Relaxed structures: Pnma BaCO3(100) on Fm-3m Na2O(111)

2 cells of BaCO3(100) on 7 of Na2O(111), with [01-1] along [2-31]; the film is strained by −0.8% and −4.0% in the plane and +3.9% along its normal. The learned potential PET-MAD placed the film on the substrate, for up to three pairs of terminations. DFT then relaxed up to 6 Å on each side of the interface, with the rest of the substrate held and the rest of the film rigid, and the same atoms of each slab alone.

The interface (24 Ba, 24 C, 84 Na and 114 O atoms), relaxed in r2SCAN+rVV10:
246
Lattice="-1.9308 10.0325 0 -7.723 -6.6883 0 0 0 51.2" pbc="T T F"
Na -5.787 -3.349 6.613
Na -7.717 -0.005 6.613
Na -3.856 -0.005 6.613
Na -9.648 3.339 6.613
Na -5.787 3.339 6.613
Na -1.925 3.339 6.613
Na -3.856 6.683 6.613
O -7.718 -2.231 7.435
O -3.856 -2.231 7.435
O -5.787 1.113 7.435
O -1.926 1.113 7.435
O -7.718 4.457 7.435
O -3.856 4.457 7.435
O -1.926 7.802 7.435
Na -7.717 -4.46 8.241
Na -5.786 -1.116 8.241
Na -1.924 -1.116 8.241
Na -7.717 2.228 8.241
Na -3.855 2.228 8.241
Na -5.786 5.572 8.241
Na -1.925 5.572 8.241
Na -7.723 -2.232 9.818
Na -3.862 -2.232 9.818
Na -5.792 1.112 9.818
Na -1.931 1.112 9.818
Na -7.723 4.456 9.818
Na -3.862 4.456 9.818
Na -1.931 7.8 9.818
O -7.72 -4.46 10.598
O -5.789 -1.116 10.598
O -1.928 -1.116 10.598
O -7.72 2.228 10.598
O -3.859 2.228 10.598
O -5.789 5.572 10.598
O -1.928 5.572 10.598
Na -5.792 -3.344 11.385
Na -7.723 0 11.385
Na -3.861 0 11.385
Na 0 0 11.385
Na -5.792 3.344 11.385
Na -1.931 3.344 11.385
Na -3.861 6.688 11.385
Na -7.723 -4.459 12.962
Na -5.792 -1.115 12.962
Na -1.931 -1.115 12.962
Na -7.723 2.229 12.962
Na -3.861 2.229 12.962
Na -5.792 5.574 12.962
Na -1.931 5.574 12.962
O -5.792 -3.344 13.75
O -7.723 0 13.75
O -3.861 0 13.75
O 0 0 13.75
O -5.792 3.344 13.75
O -1.931 3.344 13.75
O -3.861 6.688 13.75
Na -7.723 -2.229 14.538
Na -3.861 -2.229 14.538
Na -5.792 1.115 14.538
Na -1.931 1.115 14.538
Na -7.723 4.459 14.538
Na -3.861 4.459 14.538
Na -1.931 7.803 14.538
Na -5.792 -3.344 16.115
Na -7.723 0 16.115
Na -3.861 0 16.115
Na 0 0 16.115
Na -5.792 3.344 16.115
Na -1.931 3.344 16.115
Na -3.861 6.688 16.115
O -7.723 -2.229 16.903
O -3.861 -2.229 16.903
O -5.792 1.115 16.903
O -1.931 1.115 16.903
O -7.723 4.459 16.903
O -3.861 4.459 16.903
O -1.931 7.803 16.903
Na -7.723 -4.459 17.691
Na -5.792 -1.115 17.691
Na -1.931 -1.115 17.691
Na -7.723 2.229 17.691
Na -3.861 2.229 17.691
Na -5.792 5.574 17.691
Na -1.931 5.574 17.691
Na -7.719 -2.227 19.279
Na -3.865 -2.227 19.291
Na -5.799 1.106 19.276
Na -1.941 1.111 19.276
Na -7.728 4.447 19.278
Na -3.855 4.459 19.281
Na -1.926 7.811 19.285
O -7.725 -4.476 20.044
O -5.787 5.552 20.04
O -5.8 -1.103 20.104
O -1.949 -1.091 20.081
O -7.729 2.221 20.114
O -3.873 2.214 20.079
O -1.905 5.585 20.059
Na -5.801 -3.361 20.842
Na -1.921 3.34 20.838
Na -3.841 6.707 20.835
Na -7.716 0.001 20.899
Na -3.893 0.005 20.896
Na -0.021 0.004 20.885
Na -5.785 3.315 20.857
Na -7.739 -4.465 22.444
Na -5.78 5.514 22.378
Na -5.808 -1.176 22.53
Na -2.002 -1.051 22.49
Na -7.717 2.257 22.506
Na -3.838 2.279 22.479
Na -1.887 5.533 22.458
O -5.78 -3.41 23.145
O -3.841 6.722 23.106
O -1.915 3.357 23.153
O -0.043 0.027 23.309
O -5.752 3.313 23.281
O -3.897 -0.058 23.418
O -7.748 0.022 23.433
Na -2.024 7.838 23.882
Na -3.849 -2.472 23.999
Na -5.782 1.11 24.038
Na -7.692 4.44 24.058
Na -3.828 4.614 24.054
Na -7.662 -2.349 24.163
Na -2.025 1.255 24.168
O -5.643 6.091 26.121
C -2.055 3.833 26.231
O -2.882 4.825 26.186
C -4.958 -4.193 26.336
O -2.482 2.62 26.29
O -0.794 4.093 26.314
O -7.301 4.606 26.343
O -5.784 -3.246 26.595
Ba -8.779 -0.034 27.073
Ba -4.976 3.55 27.148
Ba -3.948 -1.488 27.242
Ba -7.779 -4.906 27.332
O -6.318 -0.548 28.239
O -6.785 1.628 28.162
O -9.431 2.449 28.247
O -3.421 7.717 28.15
C -5.922 0.685 28.25
O -4.665 0.955 28.285
C -2.97 8.922 28.282
O -1.868 -0.129 28.388
O -3.268 3.843 29.338
C -2.006 4.079 29.346
O -1.575 5.302 29.334
O -4.467 -3.047 29.429
O -1.162 3.11 29.43
O -5.971 4.794 29.354
C -6.818 5.762 29.402
O -6.146 -4.525 29.488
Ba -2.987 1.276 30.431
Ba -7.804 2.916 30.411
Ba -6.842 -2.078 30.483
Ba -3.932 6.272 30.475
O -0.643 0.292 31.515
O -5.475 1.966 31.515
O -2.294 -1.22 31.56
O -4.987 -0.209 31.566
O -7.121 0.452 31.56
C -5.862 0.738 31.565
O -2.091 8.152 31.566
C -2.966 9.098 31.565
O -5.819 -3.424 32.61
O -8.512 -2.414 32.612
C -2.048 3.989 32.611
O -2.923 4.937 32.61
C -6.875 5.661 32.611
O -5.616 5.946 32.612
O -2.432 2.753 32.663
O -7.259 4.425 32.663
Ba -7.825 -4.893 33.747
Ba -3.961 -1.549 33.685
Ba -8.788 0.123 33.685
Ba -4.928 3.467 33.747
O -6.293 -0.592 34.771
O -1.957 -0.081 34.823
C -5.908 0.645 34.822
O -4.65 0.931 34.82
O -6.784 1.591 34.823
O -9.476 2.603 34.82
O -3.396 7.769 34.771
C -3.012 9.005 34.822
O -6.157 -4.564 35.875
O -4.514 -3.041 35.919
O -1.126 3.136 35.867
O -3.261 3.796 35.875
C -2.002 4.082 35.87
O -5.953 4.808 35.867
O -1.618 5.319 35.919
C -6.829 5.754 35.87
Ba -2.982 1.26 36.943
Ba -7.809 2.933 36.943
Ba -6.845 -2.083 37.003
Ba -3.949 6.278 37.003
O -0.65 0.302 38.029
O -5.477 1.974 38.029
O -2.294 -1.22 38.074
O -4.987 -0.209 38.079
O -7.121 0.452 38.074
C -5.862 0.738 38.078
O -2.091 8.152 38.079
C -2.966 9.098 38.078
O -5.819 -3.424 39.123
O -8.512 -2.414 39.125
C -2.048 3.989 39.124
O -2.923 4.937 39.123
C -6.875 5.661 39.124
O -5.616 5.946 39.125
O -2.432 2.753 39.176
O -7.259 4.425 39.176
Ba -3.969 -1.55 40.193
Ba -8.795 0.122 40.193
Ba -7.825 -4.904 40.29
Ba -4.929 3.456 40.29
O -6.332 -0.577 41.273
O -1.929 -0.061 41.307
C -5.91 0.649 41.318
O -4.65 0.887 41.312
O -6.756 1.611 41.307
O -9.477 2.559 41.312
O -3.436 7.783 41.273
C -3.014 9.009 41.318
O -4.506 -3.086 42.438
C -2.032 4.05 42.443
O -1.61 5.275 42.438
C -6.859 5.722 42.443
O -6.188 -4.546 42.489
O -1.185 3.088 42.46
O -3.292 3.814 42.489
O -6.012 4.76 42.46
Ba -6.837 -2.01 43.438
Ba -3.941 6.35 43.438
Ba -3.028 1.145 43.542
Ba -7.855 2.817 43.542
O -2.332 -1.252 44.443
O -5.061 -0.311 44.408
O -7.159 0.42 44.443
O -2.165 8.049 44.408
O -0.642 0.214 44.496
C -5.895 0.668 44.477
O -5.469 1.887 44.496
C -2.999 9.028 44.477

The strained slab of Pnma BaCO3(100) alone (24 Ba, 24 C and 72 O atoms), relaxed in r2SCAN+rVV10:
120
Lattice="-1.9308 10.0325 0 -7.723 -6.6883 0 0 0 32" pbc="T T F"
O -5.761 -3.366 6.929
O -8.484 -2.421 6.941
O -2.447 2.795 6.862
C -2.026 4.015 6.886
O -7.274 4.468 6.862
O -2.865 4.994 6.929
C -6.852 5.687 6.886
O -5.588 5.939 6.941
Ba -7.787 -4.816 7.821
Ba -4.891 3.544 7.821
Ba -3.996 -1.659 7.909
Ba -8.823 0.013 7.909
O -6.327 -0.587 8.921
O -1.923 -0.069 8.886
C -5.903 0.639 8.919
O -4.641 0.873 8.89
O -6.75 1.603 8.886
O -9.468 2.545 8.89
O -3.431 7.773 8.921
C -3.007 8.999 8.919
O -6.168 -4.555 10.039
O -1.163 3.08 10.047
O -3.272 3.806 10.039
C -2.011 4.045 10.032
O -5.99 4.752 10.047
C -6.837 5.717 10.032
O -4.485 -3.089 10.073
O -1.589 5.271 10.073
Ba -2.994 1.23 11.058
Ba -7.821 2.902 11.058
Ba -6.851 -2.122 11.155
Ba -3.955 6.238 11.155
O -2.307 -1.255 12.219
O -5.001 -0.244 12.225
O -0.659 0.258 12.169
O -7.134 0.417 12.219
C -5.876 0.702 12.224
O -5.486 1.93 12.169
O -2.105 8.116 12.225
C -2.98 9.063 12.224
O -5.832 -3.459 13.268
O -8.526 -2.45 13.271
O -2.445 2.717 13.322
C -2.061 3.953 13.27
O -7.272 4.389 13.322
O -2.936 4.901 13.268
C -6.888 5.625 13.27
O -5.63 5.911 13.271
Ba -3.974 -1.585 14.343
Ba -8.801 0.087 14.343
Ba -7.838 -4.929 14.406
Ba -4.942 3.431 14.406
O -6.306 -0.627 15.43
O -3.41 7.733 15.43
O -1.971 -0.116 15.482
C -5.922 0.609 15.481
O -4.663 0.895 15.479
O -6.798 1.556 15.482
O -9.49 2.567 15.479
C -3.026 8.969 15.481
O -6.17 -4.6 16.534
O -1.139 3.101 16.525
O -3.274 3.761 16.534
C -2.015 4.047 16.529
O -5.966 4.773 16.525
C -6.842 5.719 16.529
O -4.528 -3.077 16.578
O -1.632 5.284 16.578
Ba -2.995 1.225 17.602
Ba -7.822 2.897 17.602
Ba -6.858 -2.118 17.662
Ba -3.962 6.242 17.662
O -2.307 -1.255 18.733
O -5.001 -0.244 18.738
O -0.663 0.266 18.688
O -7.134 0.417 18.733
C -5.876 0.702 18.737
O -5.49 1.938 18.688
O -2.105 8.116 18.738
C -2.98 9.063 18.737
O -5.832 -3.459 19.782
O -8.526 -2.45 19.784
O -2.445 2.717 19.835
C -2.061 3.953 19.783
O -7.272 4.389 19.835
O -2.936 4.901 19.782
C -6.888 5.625 19.783
O -5.63 5.911 19.784
Ba -7.838 -4.94 20.949
Ba -3.982 -1.586 20.852
Ba -8.809 0.087 20.852
Ba -4.942 3.421 20.949
O -6.346 -0.613 21.932
O -3.45 7.748 21.932
O -1.943 -0.096 21.966
C -5.923 0.613 21.977
O -4.663 0.852 21.971
O -6.77 1.576 21.966
O -9.49 2.524 21.971
C -3.027 8.974 21.977
O -6.201 -4.582 23.148
O -4.519 -3.121 23.097
O -1.198 3.052 23.119
O -3.305 3.779 23.148
C -2.046 4.014 23.101
O -6.025 4.724 23.119
O -1.623 5.239 23.097
C -6.872 5.686 23.101
Ba -6.851 -2.046 24.097
Ba -3.954 6.315 24.097
Ba -3.042 1.11 24.201
Ba -7.869 2.782 24.201
O -2.345 -1.287 25.102
O -5.074 -0.347 25.067
O -7.172 0.385 25.102
C -5.908 0.633 25.136
O -2.178 8.014 25.067
C -3.012 8.993 25.136
O -0.655 0.179 25.155
O -5.482 1.851 25.155
